Relaxed structures: amorphous Ge23Te69.3Se7.7

A learned potential made each cell by melting and quenching, and set its density. DFT then relaxed only the atoms.

A cell of the glass (Ge18Se6Te55), relaxed in r2SCAN-D3:
79
Lattice="14.078 0 0 0 14.078 0 0 0 14.078" pbc="T T T"
Te 4.121 5.364 0.005
Te 2.19 11.872 0.257
Te 5.659 1.581 0.668
Te 10.331 3.309 0.968
Te 0.424 4.199 1.33
Ge 12.1 5.183 1.343
Te 10.169 10.908 1.345
Te 8.069 5.234 1.647
Te 5.681 7.182 1.603
Ge 4.132 13.654 1.599
Te 13.954 9.01 1.869
Te 3.765 9.354 1.909
Te 4.319 3.536 2.108
Te 9.189 8.41 2.054
Te 12.566 11.263 2.71
Se 9.406 0.354 3.137
Te 12.926 1.716 3.151
Te 6.102 12.118 3.288
Te 2.733 0.766 3.487
Te 11.486 6.153 3.722
Ge 2.963 8.189 4.211
Te 6.424 2.406 4.312
Te 0.361 7.707 4.273
Ge 7.453 8.779 4.289
Se 3.495 5.802 4.399
Te 1.905 12.393 4.416
Ge 7.429 0.004 4.454
Ge 12.217 3.803 4.668
Te 7.622 6.153 5.096
Ge 10.397 0.935 5.241
Ge 4.298 11.735 5.18
Se 12.696 0.364 5.333
Te 10.328 11.448 5.434
Se 10.15 3.241 5.709
Ge 5.248 5.577 6.055
Te 4.477 9.336 6.121
Te 9.338 9.061 6.228
Te 0.016 4.014 6.434
Ge 5.463 3.14 6.64
Te 8.797 13.438 6.756
Te 3.117 2.195 7.136
Te 5.037 12.953 7.334
Te 1.592 10.114 7.475
Te 7.635 2.43 7.918
Te 3.764 6.527 8.019
Te 12.606 7.062 8.139
Te 13.035 10.846 8.209
Ge 12.934 3.271 8.649
Ge 2.875 12.152 8.622
Te 11.805 0.946 8.717
Te 7.331 10.359 9.027
Te 0.832 13.768 8.983
Te 8.01 6.453 9.414
Ge 2.207 1.803 9.62
Te 11.29 5.126 9.566
Ge 12.777 8.908 9.936
Te 9.818 11.137 9.871
Ge 7.582 3.92 10.011
Ge 5.439 6.301 9.963
Se 0.651 3.511 10.207
Te 9.426 0.44 10.569
Se 5.321 4.036 10.703
Ge 6.225 11.563 11.099
Te 3.626 11.661 11.054
Te 0.891 8.795 11.451
Te 10.825 9.235 11.646
Te 6.722 14.044 11.586
Te 4.563 7.93 11.785
Te 9.191 3.048 11.866
Te 3.374 1.67 12.027
Te 10.899 13.755 12.897
Te 8.435 6.028 12.993
Te 12.155 6.462 13.147
Te 13.918 10.737 13.113
Ge 6.69 8.024 13.327
Te 0.881 6.354 13.442
Te 7.129 10.593 13.389
Te 1.401 0.434 13.461
Te 12.451 1.836 13.475

A cell of the glass (Ge18Se6Te54), relaxed in r2SCAN-D3:
78
Lattice="14.0133 0 0 0 14.0133 0 0 0 14.0133" pbc="T T T"
Te 9.504 6.922 0.207
Ge 6.631 12.311 0.207
Ge 11.961 1.356 0.408
Te 8.363 0.233 0.567
Te 2.888 7.002 0.579
Te 2.039 10.947 0.675
Te 4.414 2.061 0.876
Ge 11.413 8.552 0.857
Se 13.541 7.604 1.242
Ge 7.063 2.9 1.402
Te 10.472 3.199 1.531
Se 0.756 3.935 1.678
Ge 4.35 9.993 1.699
Te 12.495 13.486 2.112
Te 1.147 13.987 2.343
Te 3.945 4.277 2.549
Te 5.881 11.828 2.659
Se 6.281 5.083 2.832
Te 10.476 9.541 3.127
Te 8.759 13.765 3.299
Ge 0.916 2.281 3.47
Te 4.257 8.301 3.698
Te 0.409 10.398 4.06
Te 1.395 6.381 4.154
Te 9.306 5.898 4.42
Ge 12.506 8.52 4.432
Te 7.283 1.687 4.608
Te 12.721 5.864 4.552
Te 12.649 2.627 4.741
Te 3.044 2.665 4.933
Ge 2.766 9.846 5.19
Te 9.217 3.422 5.625
Te 7.067 9.423 5.578
Te 3.931 12.148 5.635
Te 12.031 13.067 5.959
Te 8.957 11.459 6.068
Te 4.779 5.799 6.334
Ge 2.244 6.403 6.642
Te 8.387 7.303 6.694
Ge 13.807 11.204 6.776
Ge 13.23 1.175 6.887
Te 11.86 9.216 6.911
Te 1.764 1.069 7.317
Te 2.234 8.868 7.518
Te 7.759 13.361 7.671
Te 0.516 5.144 8.131
Ge 12.796 7.124 8.412
Te 3.487 12.317 8.363
Ge 5.387 4.908 8.716
Te 6.985 2.819 8.763
Te 11.91 2.266 8.866
Te 4.443 1.593 8.992
Se 3.361 3.898 9.514
Te 10.685 5.898 9.475
Te 5.353 10.538 9.463
Te 11.198 11.792 9.487
Te 13.853 12.544 9.77
Te 7.673 12.006 10.073
Te 9.445 8.249 10.176
Te 6.101 6.824 10.343
Te 3.377 7.26 10.533
Te 13.711 8.414 10.505
Ge 13.099 0.86 10.743
Ge 11.493 9.674 11.027
Te 8.897 3.863 11.471
Te 1.233 1.698 11.974
Te 3.414 11.171 12.149
Te 11.03 0.37 12.236
Te 2.771 5.33 12.372
Se 12.777 4.651 12.546
Te 4.815 13.447 12.697
Te 6.411 3.442 12.881
Se 7.507 10.34 13.308
Ge 10.52 4.661 13.367
Te 11.587 10.693 13.402
Ge 0.954 8.647 13.558
Ge 13.771 2.861 13.79
Te 5.511 8.499 13.947

A cell of the glass (Ge18Se6Te54), relaxed in r2SCAN-D3:
78
Lattice="14.0133 0 0 0 14.0133 0 0 0 14.0133" pbc="T T T"
Te 5.883 3.112 0.195
Te 7.072 0.587 0.29
Ge 9.553 9.05 0.275
Te 12.365 0.3 0.382
Ge 13.561 8.876 0.404
Te 7.424 10.623 0.471
Te 12.811 4.847 0.708
Te 2.304 2.898 1.269
Ge 10.383 5.929 1.283
Te 5.637 6.014 1.531
Te 10.488 12.646 1.563
Ge 2.98 5.372 1.671
Te 9.5 3.668 2.241
Ge 1.945 10.839 2.311
Te 10.183 8.164 2.738
Te 13.754 0.259 2.86
Ge 7.003 0.627 2.901
Ge 13.118 8.222 2.886
Te 2.78 13.313 2.884
Te 3.881 9.201 2.988
Ge 7.189 4.523 3.284
Ge 13.669 4.508 3.312
Te 1.419 6.52 3.522
Te 5.597 12.446 3.528
Te 9.514 0.232 3.641
Ge 1.155 2.49 3.625
Te 13.768 10.651 3.725
Se 6.109 2.515 4.089
Te 11.692 5.023 4.946
Te 8.534 11.221 5.031
Te 7.846 6.433 5.28
Te 3.206 9.798 5.605
Ge 3.814 12.492 5.676
Te 2.83 4.284 5.774
Te 11.165 11.152 5.956
Te 0.225 13.59 6.156
Te 7.242 9.254 6.478
Te 13.07 6.815 6.677
Te 11.261 13.915 6.655
Te 3.782 1.913 6.849
Te 8.231 0.162 6.865
Te 10.468 7.884 7.234
Te 9.418 2.579 7.507
Ge 1.421 1.228 7.726
Te 6.613 5.75 7.697
Te 2.791 6.332 7.734
Te 14.006 9.797 7.751
Te 5.25 11.151 7.806
Te 13.846 3.278 8.164
Te 11.508 9.44 9.36
Ge 1.439 4.888 9.491
Te 8.639 6.294 9.54
Te 5.862 13.276 9.5
Se 1.702 13.896 9.668
Te 10.693 13.257 9.915
Ge 9.593 1.727 9.971
Te 1.066 10.454 10.239
Ge 12.809 1.64 10.377
Te 2.741 8.295 10.527
Te 3.396 3.652 10.645
Te 8.72 9.43 10.589
Te 13.629 6.387 10.732
Te 5.333 9.319 10.755
Te 7.236 1.767 10.986
Te 6.326 5.693 11.092
Se 11.033 3.124 11.194
Ge 2.156 1.496 11.356
Te 8.664 12.147 11.395
Te 4.434 12.294 11.737
Se 0.138 2.252 12.323
Ge 7.801 3.93 12.497
Se 3.636 0.475 12.885
Te 9.095 6.739 13.173
Te 11.652 10.203 13.241
Ge 0.222 6.731 13.294
Se 2.596 6.489 13.599
Te 5.401 9.007 13.666
Te 1.379 10.639 13.788

A cell of the glass (Ge18Se6Te54), relaxed in r2SCAN-D3:
78
Lattice="14.0133 0 0 0 14.0133 0 0 0 14.0133" pbc="T T T"
Te 9.263 4.52 0.235
Te 5.201 9.519 0.269
Ge 7.217 13.546 0.892
Te 5.87 3.294 1.015
Te 12.481 1.429 1.345
Te 5.59 6.913 1.321
Te 12.085 11.408 1.324
Te 2.004 1.133 1.407
Te 1.798 6.698 1.398
Ge 7.091 11.02 1.55
Te 8.321 6.754 1.62
Ge 10.67 13.57 1.605
Te 0.044 4.614 2.106
Ge 4.1 2.145 2.57
Ge 7.382 0.979 2.939
Te 1.585 10.478 2.958
Te 11.798 8.027 3.208
Te 8.357 9.509 3.331
Te 5.115 13.968 3.675
Te 9.321 13.441 3.791
Te 0.913 0.725 3.903
Te 7.653 3.298 4.224
Te 10.327 3.382 4.162
Te 3.645 7.987 4.318
Ge 13.438 9.731 4.295
Te 13.17 5.933 4.356
Te 3.357 3.512 4.753
Te 2.041 12.319 4.887
Te 5.055 5.642 4.978
Te 12.136 11.816 5.127
Te 8.035 10.449 5.944
Te 5.454 11.351 5.935
Se 0.024 8.779 6.407
Ge 10.944 2.604 6.58
Te 13.472 3.232 6.633
Te 3.564 9.466 6.641
Te 7.912 0.132 7.406
Te 10.502 7.522 7.435
Ge 12.837 10.629 7.357
Te 10.654 0.12 7.493
Te 0.373 0.639 7.76
Te 6.581 7.184 7.771
Se 9.583 3.972 8.015
Se 5.797 3.191 8.245
Te 2.932 1.471 8.365
Te 10.616 9.996 8.607
Te 0.885 11.67 8.678
Ge 7.975 2.375 8.781
Te 3.032 5.63 9.19
Ge 5.601 5.333 9.309
Ge 11.841 6.324 9.497
Se 13.718 8.008 9.736
Te 6.894 9.005 9.819
Te 3.999 12.1 9.928
Te 13.773 3.769 10.083
Ge 2.38 3.305 10.218
Ge 12.678 1.14 10.618
Te 4.282 9.442 10.621
Te 6.474 13.416 10.595
Te 11.441 12.226 11.137
Te 8.497 1.711 11.203
Te 10.033 7.43 11.235
Ge 0.016 12.072 11.155
Ge 8.95 4.781 11.58
Te 6.294 5.515 11.806
Te 0.879 0.339 11.886
Ge 0.041 8.262 12.016
Ge 5.489 2.671 12.356
Se 3.023 3.134 12.491
Te 1.804 6.432 12.667
Te 1.253 10.435 12.729
Te 13.378 4.371 12.85
Te 11.371 2.285 12.942
Te 5.27 13.647 13.154
Te 8.003 9.998 13.275
Ge 10.678 10.671 13.257
Te 11.724 8.087 13.368
Se 9.289 13.655 13.668

A cell of the glass (Ge18Se6Te55), relaxed in r2SCAN-D3:
79
Lattice="14.078 0 0 0 14.078 0 0 0 14.078" pbc="T T T"
Te 5.836 1.36 0.003
Ge 9.347 3.279 0.076
Te 9.443 5.861 0.702
Te 13.595 12.757 0.673
Te 1.92 3.272 1.149
Te 9.931 13.578 1.468
Te 13.434 8.802 1.579
Te 6.222 11.604 1.673
Ge 4.046 1.982 1.856
Te 0.825 6.504 1.925
Te 8.55 1.847 2.114
Te 6.407 7.194 2.11
Te 3.285 13.682 2.67
Ge 0.688 13.865 2.728
Ge 7.262 9.533 2.938
Te 13.593 2.125 3.131
Te 9.88 9.685 3.186
Te 3.16 9.837 3.265
Te 5.617 3.52 3.364
Ge 0.573 9.802 3.686
Te 9.731 12.313 4.099
Te 13.798 5.574 4.265
Te 13.81 12.195 4.495
Te 10.247 5.611 4.713
Te 6.144 0.302 4.798
Te 11.922 1.584 5.402
Te 7.436 6.082 5.408
Te 2.235 2.473 5.503
Te 6.426 9.783 5.533
Te 13.781 8.154 5.606
Te 8.736 1.041 5.69
Ge 4.474 3.748 5.743
Te 4.062 6.506 5.845
Ge 3.676 9.422 5.779
Ge 5.911 12.323 6.312
Te 10.948 11.649 6.984
Te 3.438 12.436 7.113
Te 11.424 5.686 7.168
Ge 3.331 1.07 7.425
Te 12.561 3.066 7.591
Te 9.811 9.228 7.661
Ge 9.165 13.471 7.791
Te 0.423 10.158 7.861
Te 5.407 2.603 7.978
Te 1.319 5.906 8.093
Te 7.417 6.479 8.31
Ge 4.833 6.812 8.38
Se 7.102 12.462 8.359
Te 14.013 13.914 8.621
Ge 1.664 8.292 9.118
Se 1.862 1.372 9.297
Se 4.02 8.845 9.367
Te 3.374 5.028 9.838
Te 10.166 0.281 10.02
Te 10.934 8.401 10.076
Se 13.322 4.529 10.339
Te 0.15 11.758 10.282
Se 9.568 4.287 10.434
Te 7.641 0.786 11.03
Te 8.777 9.885 11.147
Te 0.525 8.092 11.468
Te 5.906 11.471 11.626
Te 7.208 7.038 11.714
Te 4.206 1.539 11.848
Ge 11.51 4.333 11.784
Ge 8.122 3.178 11.97
Ge 2.244 6.221 12.043
Te 5.9 4.529 12.12
Te 3.233 12.953 12.427
Te 0.933 3.951 12.458
Te 0.544 14.013 12.574
Te 11.583 6.576 13.143
Te 11.65 2.348 13.47
Ge 5.64 7.869 13.687
Ge 5.014 10.242 13.671
Te 2.516 10.302 13.684
Ge 8.033 12.333 13.751
Te 9.461 9.987 13.877
Se 3.632 6.544 13.968

A cell of the glass (Ge18Se6Te54), relaxed in r2SCAN-D3:
78
Lattice="14.0133 0 0 0 14.0133 0 0 0 14.0133" pbc="T T T"
Te 12.708 7.069 0.013
Te 10.961 9.931 0.149
Te 4.518 13.773 0.37
Te 0.757 12.209 0.808
Te 9.467 12.174 0.976
Te 5.372 3.714 1.056
Se 12.41 1.235 2.013
Te 8.078 8.048 2.141
Ge 6.066 9.632 2.135
Te 1.032 5.609 2.217
Te 10.982 6.337 2.15
Te 3.565 8.793 2.373
Te 9.084 3.622 2.826
Te 7.588 1.225 2.959
Te 6.51 11.918 3.404
Te 12.709 11.24 3.484
Te 2.504 11.847 3.504
Te 9.95 11.518 3.639
Ge 11.215 2.431 3.695
Ge 12.966 5.897 3.848
Ge 12.955 13.798 3.851
Te 2.31 3.994 4.016
Te 5.148 1.805 4.075
Se 6.095 5.681 4.363
Te 1.428 0.286 4.506
Te 2.765 8.107 4.929
Te 8.927 8.552 4.885
Se 12.569 3.864 5.029
Ge 3.864 5.726 5.22
Te 4.606 11.584 5.376
Te 11.111 0.613 5.531
Te 12.963 7.544 5.878
Ge 7.389 6.822 6.058
Te 5.171 1.014 6.815
Te 7.393 2.857 7.185
Te 1.537 12.29 7.167
Te 2.842 2.603 7.291
Te 5.437 8.153 7.296
Te 7.596 12.155 7.375
Te 11.552 10.976 7.554
Te 3.903 5.103 7.756
Te 8.947 5.354 7.766
Ge 11.808 5.992 7.756
Te 9.752 8.877 7.821
Te 13.681 4.055 8.188
Te 13.321 13.833 8.231
Se 1.807 8.059 8.451
Ge 9.824 12.54 8.749
Te 2.698 10.445 8.91
Te 10.545 0.973 9.212
Ge 7.031 10.988 9.614
Te 7.784 1.833 9.841
Te 6.491 8.406 9.794
Te 12.102 7.702 9.981
Ge 0.711 7.221 10.409
Te 0.768 4.624 10.638
Te 5.207 12.587 10.606
Ge 13.705 13.179 10.727
Te 5.032 2.717 10.909
Te 9.172 11.379 11.013
Se 13.944 10.845 11.225
Te 1.809 0.504 11.316
Te 7.004 5.157 11.399
Ge 3.62 10.54 11.715
Te 10.894 3.739 11.874
Ge 11.076 6.27 12.05
Te 4.301 6.592 12.097
Se 11.846 13.538 12.214
Te 8.732 7.312 12.484
Te 1.773 8.058 12.624
Ge 2.564 12.583 12.915
Te 8.283 1.289 12.999
Ge 6.624 12.414 13.016
Ge 12.789 11.559 13.21
Ge 5.753 1.848 13.25
Ge 8.652 4.034 13.395
Te 5.771 9.834 13.518
Te 3.197 4.556 13.66
